Relaxed point defects in Cu2Al2Se3S (C2)

Each is one defect in a periodic cell, named by the atoms that it adds and removes. Nearby atoms may have rearranged, and its site needn't be the most stable one. Unless it was free, the lattice is the bulk crystal's, which may come from another functional.

One interstitial Mg atom (Al12Cu12MgS6Se18, charge -3, atomic moments summing to 0.5 μB), loosely relaxed in r2SCAN:
49
Lattice="3.6268 -8.2794 4.9355 3.6268 8.2794 4.9355 -4.9298 0 9.8689" pbc="T T T"
Se 0.902 -1.412 3.619
Se 1.152 4.07 3.805
Cu -0.959 -0.033 4.308
Se 3.591 1.092 4.893
Mg 3.748 -7.166 5.588
Cu 1.865 2.654 5.608
Cu 1.59 -2.63 5.685
Se -0.01 1.207 6.122
Al 4.652 -4.836 6.341
Al 4.192 5.395 6.736
Al 4.174 -0.089 6.872
S 2.421 4.074 7.32
S 2.119 -7.195 7.404
S 2.364 -1.398 7.44
Al 0.56 -5.755 7.937
Al 0.63 5.316 7.939
Al 0.623 -0.103 8.026
Se -1.154 3.933 8.537
Se -1.188 -1.569 8.572
Se 4.856 1.324 8.636
Cu 2.861 -2.842 9.103
Cu -2.938 -0.049 9.087
Cu 2.969 2.704 9.053
Se 1.119 -4.359 9.793
Se 1.13 1.353 9.814
Se 1.037 6.625 9.904
Cu 5.252 -0.224 10.448
Cu -0.682 -2.871 10.568
Cu -1.45 3.184 10.981
Se 3.507 -1.609 11.065
Se 3.607 3.977 11.053
Se -2.341 0.945 11.257
Al 1.755 -0.072 11.593
Al 1.765 -5.711 11.668
Al 1.741 5.277 11.74
S 0.17 -1.473 12.114
S 0.01 -6.853 12.395
S 0.058 4.031 12.522
Al -1.963 5.152 12.563
Al -1.721 -0.655 13.057
Al -1.636 -5.246 13.486
Se 2.288 1.265 13.516
Cu 0.454 2.653 14.302
Se -1.311 -2.949 14.373
Se -1.286 6.717 14.681
Cu 0.952 -3.207 15.041
Cu 3.219 0.233 15.477
Se 1.309 -1.139 16.186
Se 1.138 3.973 16.186

One interstitial Mg atom (Al12Cu12MgS6Se18, charge -1, atomic moments summing to 0.5 μB), loosely relaxed in r2SCAN:
49
Lattice="3.6268 -8.2794 4.9355 3.6268 8.2794 4.9355 -4.9298 0 9.8689" pbc="T T T"
Se 1.302 -1.401 3.583
Cu -0.621 0.002 4.062
Se 3.523 1.302 4.983
Cu 1.865 -2.691 5.543
Cu 1.775 2.701 5.916
Se -0.107 1.213 6.141
Al 4.195 5.481 6.718
Al 4.151 -0.095 6.801
Al 4.439 -5.296 7.01
S 2.561 -6.796 7.33
S 2.356 -1.395 7.369
S 2.422 4.239 7.448
Al 0.69 -5.676 7.913
Al 0.651 5.576 7.89
Al 0.56 -0.143 7.983
Se -1.301 -1.512 8.579
Se 4.831 1.286 8.633
Cu -3.266 -0.167 9.006
Se 4.449 -4.172 9.137
Cu 2.989 2.773 9.087
Cu 2.715 -2.532 9.295
Se 1.033 -4.249 9.795
Se 1.16 1.328 9.752
Se 1.196 6.829 9.849
Cu -0.786 -2.858 10.521
Cu 5.566 0.03 10.618
Mg -1.852 3.64 10.596
Se -2.659 1.167 10.984
Se 3.686 4.045 11.031
Se 3.529 -1.22 11.125
Al 1.666 -5.671 11.592
Cu -0.292 1.804 11.678
Al 1.802 5.348 11.659
Al 1.506 0.022 11.806
S -0.094 -1.558 12.231
S -0.095 -6.877 12.344
S 0.002 4.123 12.265
Al -1.652 -0.026 12.831
Al -2.293 5.033 12.821
Al -1.909 -5.6 12.906
Se 2.379 -4.09 13.237
Se 2.475 1.292 13.614
Cu 0.455 2.597 13.946
Cu 0.458 -2.687 14.078
Se -1.427 6.655 14.631
Se -1.285 -4.222 14.758
Cu 3.016 -0.018 15.584
Se 1.09 -1.427 16.038
Se 1.013 3.978 15.96

One interstitial Mg atom (Al12Cu12MgS6Se18, charge +1, atomic moments summing to 0.6 μB), loosely relaxed in r2SCAN:
49
Lattice="3.6268 -8.2794 4.9355 3.6268 8.2794 4.9355 -4.9298 0 9.8689" pbc="T T T"
Se 1.204 -1.476 3.69
Cu -0.662 -0.014 4.196
Se 3.554 1.303 4.881
Se 3.595 6.792 4.961
Cu 1.941 -2.727 5.622
Cu 1.736 2.875 5.59
Se 0.129 -4.272 6.067
Se -0.038 1.307 6.126
Al 4.194 -0.097 6.741
Al 4.191 -5.65 6.784
Al 4.233 5.362 6.821
S 2.416 -6.953 7.378
S 2.39 -1.358 7.371
S 2.367 4.149 7.412
Al 0.656 -5.645 7.954
Al 0.608 -0.08 7.954
Al 0.562 5.416 7.989
Se 4.704 -4.134 8.534
Se -1.269 -1.482 8.559
Se 4.831 1.281 8.589
Se -1.291 4.047 8.588
Cu 2.965 2.741 9.086
Cu 2.876 -2.665 9.156
Cu -3.118 0.032 9.186
Se 1.154 -4.242 9.828
Se 1.155 1.307 9.82
Se 1.141 6.81 9.886
Cu -0.613 -2.749 10.529
Cu -0.618 2.803 10.544
Cu 5.417 0.039 10.565
Se -2.416 -4.229 11.121
Se 3.585 -1.441 11.1
Se -2.464 1.325 11.091
Al 1.942 5.321 11.638
Al 1.725 -5.635 11.69
Al 1.705 -0.097 11.678
S -0.082 -1.373 12.245
S 0.017 4.204 12.223
S -0.069 -6.962 12.283
Mg -0.597 6.648 12.345
Al -1.844 -5.665 12.939
Al -1.869 -0.134 12.892
Se 2.32 1.396 13.449
Cu 0.486 -2.763 13.94
Cu 0.448 2.832 14.078
Al -1.565 4.326 14.122
Se -1.25 -4.261 14.767
Cu 2.853 0.114 15.361
Se 1.021 -1.423 15.858

One interstitial Ni atom (Al12Cu12NiS6Se18, charge +2, atomic moments summing to 1.8 μB), loosely relaxed in r2SCAN:
49
Lattice="3.6268 -8.2794 4.9355 3.6268 8.2794 4.9355 -4.9298 0 9.8689" pbc="T T T"
Se 1.236 4.035 3.628
Se 1.217 -1.448 3.714
Cu -0.649 -0.011 4.256
Se 3.611 -4.246 4.968
Se 3.643 1.294 4.956
Se 3.651 6.85 4.999
Cu 1.844 2.779 5.642
Cu 1.826 -2.719 5.685
Se -0.018 1.32 6.169
Al 4.027 -5.749 6.846
Al 4.17 -0.121 6.819
Al 4.202 5.405 6.837
S 2.394 -1.391 7.43
S 2.391 4.13 7.389
S 2.295 -7.001 7.45
Al 0.555 -5.638 8.02
Al 0.597 -0.1 7.998
Al 0.624 5.428 8.006
Se -1.254 -1.462 8.644
Se 4.835 1.282 8.641
Se -1.286 4.04 8.625
Cu 3.004 -2.802 9.11
Cu -3.109 0.001 9.124
Cu 2.984 2.78 9.121
Se 1.177 -4.237 9.863
Se 1.193 1.301 9.859
Se 1.172 6.795 9.88
Cu -0.62 -2.777 10.584
Cu 5.409 -0.027 10.593
Cu -0.544 2.754 10.628
Se 3.568 -1.508 11.091
Se -2.545 1.339 11.084
Se 3.623 4.045 11.094
Al 1.695 -5.675 11.701
Al 1.742 -0.104 11.724
Al 1.778 5.417 11.734
S -0.08 -6.953 12.316
S -0.096 -1.345 12.272
S -0.03 4.132 12.372
Al -1.859 -5.669 12.899
Al -1.861 -0.079 12.962
Al -1.775 5.453 13.029
Se 2.329 1.28 13.579
Cu 0.51 -2.652 13.966
Cu 0.497 2.77 14.111
Cu 3.001 -0.028 15.5
Ni 0.995 -4.242 15.844
Se 1.139 -1.514 16.057
Se 1.141 4.063 16.05

One interstitial Ni atom (Al12Cu12NiS6Se18, charge +4), loosely relaxed in r2SCAN:
49
Lattice="3.6268 -8.2794 4.9355 3.6268 8.2794 4.9355 -4.9298 0 9.8689" pbc="T T T"
Se 1.235 -1.489 3.692
Se 1.144 4.026 3.696
Cu -0.517 0.094 4.123
Cu 1.858 -2.787 5.644
Cu 1.823 2.751 5.618
Se -0.006 1.257 6.152
Al 4.193 -5.648 6.766
Al 4.105 -0.054 6.817
Al 4.211 5.393 6.797
S 2.394 -6.924 7.351
S 2.391 -1.424 7.398
S 2.433 4.07 7.371
Al 0.65 5.382 7.922
Al 0.615 -5.647 7.998
Al 0.613 -0.123 8.019
Se 4.831 1.302 8.637
Se -1.247 4.023 8.584
Se -1.264 -1.463 8.68
Cu 2.971 2.759 9.148
Cu 2.939 -2.768 9.153
Cu -3.122 -0.005 9.152
Se 1.281 6.817 9.81
Se 1.174 -4.247 9.875
Se 1.176 1.319 9.865
Cu 5.465 -0.018 10.549
Cu -0.6 -2.779 10.605
Cu -0.603 2.824 10.588
Ni -0.512 5.453 10.609
Se 3.613 -1.465 11.062
Se -2.463 1.318 11.066
Se 3.619 4.042 11.099
Al 1.694 -5.729 11.679
Al 1.741 -0.107 11.72
Al 1.775 5.395 11.79
S -0.091 -6.999 12.302
S -0.029 -1.413 12.334
S -0.073 4.092 12.398
Al -1.845 -5.644 12.894
Al -1.849 -0.13 12.884
Al -1.914 5.391 13.006
Se 2.382 1.25 13.592
Cu 0.546 -2.78 14.087
Cu 0.538 2.656 14.158
Se -1.279 -4.235 14.768
Se -1.323 1.285 14.769
Se -1.288 6.817 14.81
Cu 3.035 -0.161 15.492
Se 1.091 -1.474 16.048
Se 1.159 4.053 15.997

One interstitial Ni atom (Al12Cu12NiS6Se18, charge +1, atomic moments summing to 1 μB), loosely relaxed in r2SCAN:
49
Lattice="3.6268 -8.2794 4.9355 3.6268 8.2794 4.9355 -4.9298 0 9.8689" pbc="T T T"
Se 1.206 -1.498 3.715
Se 1.22 3.954 3.726
Cu -0.65 -0.016 4.196
Se 3.611 -4.32 4.926
Se 3.588 6.791 4.934
Cu 1.935 -2.774 5.708
Cu 1.839 2.658 5.813
Se -0.086 1.281 6.175
Al 4.179 -5.738 6.809
Ni 4.367 -2.693 6.825
Al 4.161 -0.091 6.778
Al 4.169 5.401 6.802
S 2.363 -6.951 7.401
S 2.331 -1.335 7.409
S 2.378 4.131 7.423
Al 0.595 -5.633 7.989
Al 0.491 -0.09 8.043
Al 0.574 5.401 7.993
Se 4.8 1.283 8.631
Se -1.3 4.068 8.643
Se -1.318 -1.497 8.653
Cu 3.041 -2.764 9.03
Cu -3.173 -0.019 9.135
Cu 2.949 2.762 9.154
Se 1.174 -4.215 9.842
Se 1.145 1.278 9.885
Se 1.178 6.783 9.856
Cu -0.618 -2.756 10.618
Cu 5.423 -0.017 10.593
Cu -0.653 2.748 10.574
Se 3.566 -1.491 11.085
Se -2.495 1.253 11.09
Se 3.606 4.062 11.099
Al 1.704 -5.595 11.731
Al 1.701 -0.145 11.734
Al 1.715 5.386 11.735
S -0.068 -6.898 12.345
S -0.083 4.108 12.309
S -0.068 -1.431 12.388
Al -1.917 -5.675 12.844
Al -1.873 -0.145 12.926
Al -1.852 5.391 12.926
Se 2.336 1.312 13.533
Cu 0.476 2.773 14.061
Cu 0.451 -2.759 14.271
Se -1.32 1.286 14.777
Cu 3.199 0.15 15.426
Se 1.255 -1.339 16.03
Se 1.112 4.065 16.01

One interstitial Ni atom (Al32Cu32NiS16Se48), loosely relaxed in r2SCAN:
129
Lattice="-14.6484 0 4.9323 -9.7186 -11.0392 -4.9366 9.7186 -11.0392 4.9366" pbc="T T T"
Cu -11.519 -11.054 -4.213
Al -9.151 -8.424 -3.046
S -4.853 -12.443 -2.456
S -10.966 -9.691 -2.475
S -4.867 -6.92 -2.459
Al -6.653 -11.166 -1.876
Al -12.75 -8.402 -1.876
Al -6.667 -5.615 -1.903
Se -2.41 -15.294 -1.218
Se -8.52 -12.518 -1.238
Se -14.613 -9.756 -1.24
Se -2.424 -9.766 -1.23
Se -8.505 -7.091 -1.175
Cu -4.266 -13.82 -0.727
Cu -10.383 -11.057 -0.741
Cu -4.269 -8.283 -0.731
Se -6.087 -15.285 -0.002
Se -12.189 -12.53 0
Se 0 -12.549 0.023
Se -18.273 -9.767 -0.003
Se -6.082 -9.758 -0.006
Se -12.177 -6.992 -0.018
Se -6.095 -4.249 -0.004
Cu -7.887 -19.335 0.721
Cu -13.972 -16.559 0.738
Cu -20.07 -13.804 0.738
Cu -7.883 -13.81 0.729
Cu -1.785 -11.057 0.737
Cu -13.985 -11.048 0.726
Cu -20.065 -8.284 0.73
Cu -13.98 -5.535 0.727
Cu -1.801 -5.525 0.728
Cu -7.888 -2.769 0.731
Cu -1.687 -16.57 0.78
Cu -7.845 -8.384 0.896
Se -3.645 -18.022 1.232
Se -9.753 -15.273 1.232
Se -15.845 -12.521 1.238
Se -3.673 -12.508 1.232
Se -21.93 -9.762 1.225
Se -9.777 -9.754 1.222
Se 2.423 -9.752 1.232
Se -15.851 -7 1.232
Se -3.667 -6.994 1.236
Se -9.759 -4.239 1.223
Se 2.425 -4.234 1.231
Se -3.671 -1.472 1.234
Al -5.528 -16.69 1.862
Al 0.609 -13.993 1.875
Al -11.633 -13.941 1.863
Al -17.71 -11.165 1.866
Al -5.53 -11.155 1.868
Al -11.637 -8.385 1.858
Al 0.556 -8.401 1.865
Al -17.722 -5.654 1.874
Al -5.526 -5.63 1.864
Al -11.622 -2.886 1.865
Al 0.556 -2.885 1.866
Al -5.539 -0.119 1.863
Ni 0.916 -16.492 2.017
S -7.324 -17.97 2.457
S -13.419 -15.214 2.491
S -1.276 -15.154 2.49
S -7.329 -12.43 2.459
S 4.876 -12.422 2.491
S -13.42 -9.677 2.461
S -1.233 -9.681 2.47
S -7.323 -6.894 2.494
S 4.856 -6.917 2.469
S -13.419 -4.162 2.46
S -1.237 -4.162 2.468
S -7.325 -1.402 2.469
Al -9.125 -16.701 3.049
Al -15.207 -13.919 3.078
Al -3.081 -13.903 3.083
Al -9.12 -11.151 3.052
Al 3.05 -11.163 3.064
Al -15.215 -8.405 3.061
Al -3.023 -8.4 3.066
Al -9.13 -5.624 3.069
Al 3.062 -5.64 3.064
Al -15.212 -2.885 3.06
Al -3.03 -2.881 3.063
Al -9.117 -0.125 3.065
Se -10.993 -18.037 3.701
Se -4.922 -15.283 3.704
Se -11 -12.484 3.663
Se 1.201 -12.528 3.694
Se -4.89 -9.753 3.701
Se -10.986 -6.995 3.695
Se 1.198 -6.996 3.696
Se -17.082 -4.235 3.692
Se -4.89 -4.234 3.703
Se -10.98 -1.484 3.699
Cu -0.605 -16.568 4.138
Cu -6.749 -19.327 4.203
Cu -6.744 -13.786 4.196
Cu 5.426 -13.81 4.221
Cu -0.649 -11.053 4.203
Cu -12.872 -11.045 4.207
Cu -6.746 -8.289 4.209
Cu 5.433 -8.276 4.214
Cu -12.845 -5.524 4.2
Cu -0.658 -5.527 4.206
Cu -6.747 -2.765 4.208
Cu -12.857 -16.546 4.303
Se -14.634 -18.094 4.929
Se -8.518 -15.31 4.911
Se -2.466 -12.518 4.94
Se -8.563 -9.757 4.925
Se 3.628 -9.764 4.925
Se -14.652 -7.004 4.927
Se -2.466 -7.006 4.937
Se -8.557 -4.238 4.943
Se -14.649 -1.486 4.927
Cu -10.099 -13.635 5.555
Cu -4.261 -11.048 5.67
Cu -10.359 -8.281 5.666
Se -12.031 -15.145 6.085
Se -6.13 -12.509 6.169
Se -0.035 -9.76 6.168
Se -6.129 -6.986 6.158
Al -7.99 -11.15 6.798
Al -1.897 -8.403 6.805
Al -7.996 -5.638 6.811
S -3.689 -9.688 7.401
Al -5.497 -8.422 7.957
Se -7.361 -9.749 8.631
Cu -3.116 -11.055 9.142

One interstitial Co atom (Al12CoCu12S6Se18, charge +3, atomic moments summing to 2 μB), loosely relaxed in r2SCAN:
49
Lattice="3.6268 -8.2794 4.9355 3.6268 8.2794 4.9355 -4.9298 0 9.8689" pbc="T T T"
Se 1.218 4.02 3.639
Se 1.217 -1.492 3.738
Cu -0.65 -0.062 4.245
Se 3.613 -4.288 4.949
Se 3.653 6.842 5.023
Cu 1.85 2.737 5.627
Cu 1.837 -2.784 5.695
Se -0.014 1.289 6.151
Al 4.038 -5.765 6.84
Al 4.167 -0.149 6.824
Al 4.211 5.376 6.848
S 2.385 -1.422 7.42
S 2.409 4.081 7.383
S 2.297 -7.017 7.456
Al 0.535 -5.665 8.02
Al 0.592 -0.129 7.986
Al 0.657 5.402 7.992
Se -1.272 -1.484 8.632
Se 4.835 1.263 8.638
Se -1.264 4.023 8.605
Cu 2.973 -2.811 9.121
Cu -3.116 -0.025 9.123
Cu 2.983 2.745 9.136
Se 1.167 -4.254 9.861
Se 1.197 1.26 9.857
Se 1.166 6.772 9.875
Cu -0.548 2.704 10.543
Cu -0.625 -2.794 10.553
Cu 5.414 -0.033 10.59
Se 3.576 -1.525 11.089
Se -2.545 1.296 11.099
Se 3.602 4.016 11.102
Al 1.699 -5.703 11.69
Al 1.731 -0.148 11.734
Al 1.75 5.383 11.733
S -0.067 -6.982 12.314
S -0.092 -1.414 12.292
S -0.082 4.1 12.341
Al -1.851 -5.698 12.889
Al -1.865 -0.123 12.958
Al -1.794 5.449 13.065
Se 2.301 1.252 13.587
Cu 0.519 -2.724 14.004
Cu 0.467 2.746 14.102
Se -1.291 1.258 14.82
Cu 3.007 -0.044 15.49
Co 1.08 -4.228 15.891
Se 1.151 4.036 16.029
Se 1.148 -1.525 16.073

One interstitial Co atom (Al12CoCu12S6Se18, charge +1, atomic moments summing to 2 μB), relaxed in r2SCAN:
49
Lattice="3.6268 -8.2794 4.9355 3.6268 8.2794 4.9355 -4.9298 0 9.8689" pbc="T T T"
Se 1.213 -1.469 3.725
Se 1.212 4.033 3.674
Cu -0.651 -0.02 4.253
Se 3.606 -4.265 4.965
Se 3.636 1.277 4.957
Se 3.651 6.825 5.005
Cu 1.823 -2.739 5.696
Cu 1.845 2.759 5.664
Se -0.02 1.292 6.186
Al 4.079 -5.73 6.841
Al 4.172 -0.119 6.828
Al 4.203 5.387 6.846
S 2.397 -1.399 7.43
S 2.401 4.111 7.409
S 2.329 -6.982 7.451
Al 0.57 -5.648 8.03
Al 0.596 -0.128 8.008
Al 0.631 5.404 8.019
Se -1.26 -1.484 8.649
Se -1.256 4.03 8.627
Se 4.843 1.276 8.655
Cu 2.975 -2.785 9.136
Cu -3.109 -0.01 9.135
Cu 2.992 2.763 9.143
Se 1.169 -4.246 9.881
Se 1.211 1.258 9.874
Se 1.17 6.786 9.891
Cu -0.627 -2.78 10.605
Cu 5.427 -0.026 10.611
Cu -0.514 2.707 10.619
Se 3.585 -1.51 11.116
Se -2.524 1.293 11.114
Se 3.608 4.035 11.118
Al 1.713 -5.672 11.724
Al 1.752 5.395 11.746
Al 1.742 -0.135 11.753
S -0.067 -6.942 12.339
S -0.079 -1.386 12.321
S -0.063 4.124 12.365
Al -1.854 -5.666 12.919
Al -1.857 -0.114 12.969
Al -1.817 5.447 13.028
Se 2.338 1.276 13.588
Cu 0.516 -2.689 14.042
Cu 0.492 2.755 14.101
Cu 3.013 -0.012 15.521
Co 1.062 -4.251 15.957
Se 1.142 -1.475 16.079
Se 1.135 4.046 16.053

One interstitial Co atom (Al12CoCu12S6Se18, charge -1), loosely relaxed in r2SCAN:
49
Lattice="3.6268 -8.2794 4.9355 3.6268 8.2794 4.9355 -4.9298 0 9.8689" pbc="T T T"
Se 1.234 -1.406 3.653
Cu -0.642 0.04 4.175
Cu 1.898 -2.691 5.593
Cu 1.891 2.746 5.583
Se 0.087 -4.21 6.13
Se -0.026 1.311 6.167
Al 4.22 -5.613 6.834
Al 4.203 5.446 6.779
Al 4.272 -0.16 6.86
S 2.393 -6.918 7.357
S 2.401 -1.362 7.388
S 2.421 4.139 7.39
Al 0.623 -5.646 7.978
Al 0.641 -0.052 8.011
Al 0.622 5.402 7.988
Se -1.193 -1.452 8.617
Se -1.248 4.067 8.636
Se 4.865 1.292 8.662
Se 4.586 -4.165 8.782
Cu -3.221 -0.175 8.91
Cu 2.99 2.776 9.131
Cu 2.719 -2.602 9.238
Se 1.198 6.83 9.833
Se 1.093 -4.249 9.886
Se 1.173 1.336 9.884
Cu -0.661 -2.705 10.646
Cu 5.527 -0.061 10.57
Cu -0.721 2.817 10.744
Se -2.515 1.227 10.884
Se 3.585 -1.422 11.133
Al 1.737 -5.622 11.745
Al 1.888 5.459 11.674
Al 1.709 -0.076 11.755
S -0.08 -6.896 12.285
S 0.158 4.188 12.286
S -0.099 -1.306 12.353
Co -2.327 2.606 12.82
Al -1.851 -5.606 12.943
Al -1.893 0.082 12.883
Al -1.896 5.038 12.871
Se 2.364 1.317 13.582
Cu 0.511 -2.707 14.043
Cu 0.399 2.787 14.026
Se -1.329 6.673 14.694
Se -1.266 -4.217 14.792
Se -1.24 1.259 14.886
Cu 2.965 -0.046 15.527
Se 1.122 4.06 16.037
Se 1.155 -1.565 16.093

One interstitial Co atom (Al12CoCu12S6Se18, charge -3), relaxed in r2SCAN:
49
Lattice="3.6268 -8.2794 4.9355 3.6268 8.2794 4.9355 -4.9298 0 9.8689" pbc="T T T"
Se 1.324 4.208 3.638
Se 1.19 -1.432 3.652
Cu -0.456 0.268 4.281
Se 3.425 1.345 4.945
Se 3.472 -4.188 5.103
Cu 1.737 -2.604 5.748
Cu 1.667 2.92 5.66
Se -0.22 1.542 6.288
Al 4.112 5.475 6.715
Al 4.199 -5.558 6.881
Al 4.136 0.057 6.854
S 2.433 -6.927 7.363
S 2.321 -1.208 7.429
S 2.372 4.209 7.414
Al 0.625 -5.654 7.932
Al 0.499 0.045 7.998
Al 0.641 5.509 8.133
Se 4.948 1.465 8.575
Se -1.164 -1.447 8.758
Se -1.073 4.061 8.803
Cu 3.058 -2.647 9.032
Cu 3.042 2.822 9.109
Cu -3.072 -0.036 9.163
Se 1.283 -4.209 9.666
Se 1.235 1.348 9.9
Se 1.325 6.947 9.874
Cu 5.388 0.071 10.5
Cu -0.515 2.748 10.812
Co -0.179 5.317 10.794
Se 3.581 -1.468 11.122
Se -2.505 1.358 11.111
Se 3.589 4.096 11.113
Cu -0.472 -3.495 11.197
Al 1.717 -0.105 11.741
Al 1.25 -5.289 11.874
Al 1.75 5.453 11.892
S -0.13 -7.073 12.325
S -0.093 -1.344 12.309
S 0.049 4.023 12.584
Al -1.651 5.584 12.632
Al -1.505 -5.312 12.812
Al -1.855 -0.075 12.922
Cu 0.27 -3.565 13.408
Se 2.484 1.176 13.608
Cu 0.518 2.389 14.107
Se -1.359 6.869 14.725
Se 0.772 -1.45 15.867
Cu 2.925 -0.482 15.866
Se 0.896 4.004 15.924

One interstitial Co atom (Al12CoCu12S6Se18, charge -2, atomic moments summing to 0.8 μB), loosely relaxed in r2SCAN:
49
Lattice="3.6268 -8.2794 4.9355 3.6268 8.2794 4.9355 -4.9298 0 9.8689" pbc="T T T"
Se 1.237 -1.492 3.642
Se 1.205 3.877 3.941
Cu -0.552 0.088 4.16
Se 3.534 6.716 4.841
Cu 1.902 -2.746 5.695
Cu 1.979 2.507 5.876
Se -0.08 1.294 6.229
Al 4.386 -0.774 6.722
Al 4.164 5.408 6.724
Al 4.24 -5.562 6.859
Co 4.267 -3.172 6.855
S 2.428 -6.902 7.344
S 2.423 4.098 7.43
S 2.191 -1.366 7.46
Al 0.667 -5.599 7.942
Al 0.633 5.402 7.989
Al 0.449 -0.14 8.071
Se 4.803 1.111 8.492
Se -1.404 -1.514 8.668
Cu 3.008 -2.774 9.034
Cu 3.031 2.639 9.113
Cu -3.256 -0.017 9.179
Se 1.386 6.756 9.814
Se 1.148 -4.212 9.853
Se 1.127 1.273 9.894
Cu 5.476 0.016 10.54
Cu -0.662 -2.763 10.633
Cu -0.65 2.786 10.577
Se 3.601 -1.475 11.095
Se -2.506 1.285 11.101
Se 3.588 4.052 11.058
Al 1.736 -0.136 11.742
Al 1.662 5.333 11.748
Al 1.739 -5.536 11.756
S -0.164 4.128 12.346
S 0.003 -6.842 12.366
S -0.043 -1.415 12.382
Al -2.152 5.449 12.623
Al -1.944 -5.736 12.892
Al -1.838 -0.104 12.938
Se 2.399 1.384 13.481
Se 2.348 -4.134 13.586
Cu 0.39 2.71 14.064
Cu 0.386 -2.503 14.491
Se -1.318 -4.281 14.707
Se -1.226 1.072 14.903
Cu 3.542 0.327 15.312
Se 1.766 -1.114 15.875
Se 1.097 4.01 16.013

One interstitial Co atom (Al12CoCu12S6Se18, atomic moments summing to 1.1 μB), loosely relaxed in r2SCAN:
49
Lattice="3.6268 -8.2794 4.9355 3.6268 8.2794 4.9355 -4.9298 0 9.8689" pbc="T T T"
Se 1.216 -1.442 3.676
Cu -0.645 0.026 4.19
Cu 1.886 -2.727 5.621
Cu 1.867 2.799 5.559
Se 0.054 -4.225 6.136
Se -0.018 1.32 6.153
Al 4.185 -5.627 6.816
Al 4.206 5.42 6.789
Al 4.256 -0.147 6.852
S 2.393 -6.924 7.379
S 2.395 -1.354 7.373
S 2.414 4.131 7.381
Al 0.611 -5.647 7.983
Al 0.626 -0.056 7.995
Al 0.62 5.399 7.994
Se -1.201 -1.466 8.613
Se 4.851 1.302 8.645
Se -1.242 4.049 8.638
Se 4.628 -4.109 8.72
Cu -3.178 -0.142 8.928
Cu 2.975 2.777 9.126
Cu 2.715 -2.584 9.23
Se 1.19 6.825 9.839
Se 1.12 -4.25 9.873
Se 1.177 1.317 9.879
Cu -0.65 -2.74 10.622
Cu 5.488 -0.018 10.575
Cu -0.697 2.764 10.712
Se -2.5 1.199 10.968
Se 3.596 -1.433 11.129
Al 1.742 -5.623 11.736
Al 1.853 5.445 11.675
Al 1.724 -0.089 11.75
S -0.068 -6.893 12.295
S -0.056 -1.375 12.344
S 0.068 4.187 12.285
Co -2.272 2.698 12.828
Al -1.85 -5.613 12.93
Al -1.857 -0.076 12.901
Al -1.861 5.234 12.945
Se 2.352 1.314 13.58
Cu 0.394 2.78 14.01
Cu 0.53 -2.742 14.065
Se -1.267 -4.23 14.791
Se -1.279 1.257 14.824
Se -1.306 6.757 14.761
Cu 2.979 -0.024 15.528
Se 1.122 4.048 16.019
Se 1.154 -1.526 16.077

One interstitial Co atom (Al12CoCu12S6Se18, charge +2, atomic moments summing to 2.9 μB), loosely relaxed in r2SCAN:
49
Lattice="3.6268 -8.2794 4.9355 3.6268 8.2794 4.9355 -4.9298 0 9.8689" pbc="T T T"
Se 1.221 4.03 3.612
Se 1.211 -1.479 3.703
Cu -0.647 -0.032 4.216
Se 3.597 -4.275 4.933
Se 3.645 6.835 4.996
Cu 1.838 2.757 5.615
Cu 1.815 -2.75 5.673
Se -0.027 1.297 6.144
Al 4.049 -5.755 6.808
Al 4.158 -0.128 6.798
Al 4.203 5.376 6.827
S 2.303 -6.993 7.43
S 2.389 -1.411 7.403
S 2.394 4.099 7.371
Al 0.546 -5.647 8
Al 0.586 -0.129 7.97
Al 0.642 5.412 7.984
Se -1.271 -1.487 8.617
Se 4.829 1.27 8.625
Se -1.269 4.032 8.593
Cu 2.967 -2.807 9.104
Cu -3.118 -0.02 9.103
Cu 2.976 2.751 9.109
Se 1.189 1.262 9.843
Se 1.163 -4.248 9.85
Se 1.166 6.785 9.859
Cu -0.554 2.72 10.539
Cu -0.633 -2.775 10.566
Cu 5.41 -0.027 10.582
Se 3.572 -1.518 11.078
Se -2.542 1.294 11.08
Se 3.599 4.027 11.079
Al 1.696 -5.692 11.682
Al 1.739 -0.13 11.727
Al 1.75 5.391 11.71
S -0.079 -6.959 12.307
S -0.083 -1.393 12.286
S -0.077 4.118 12.323
Al -1.868 -5.678 12.878
Al -1.865 -0.116 12.944
Al -1.798 5.46 13.025
Se 2.321 1.275 13.568
Cu 0.511 -2.713 14.002
Cu 0.477 2.76 14.064
Se -1.3 1.273 14.797
Cu 3.006 -0.023 15.484
Co 1.056 -4.225 15.9
Se 1.136 4.041 16.013
Se 1.139 -1.496 16.051
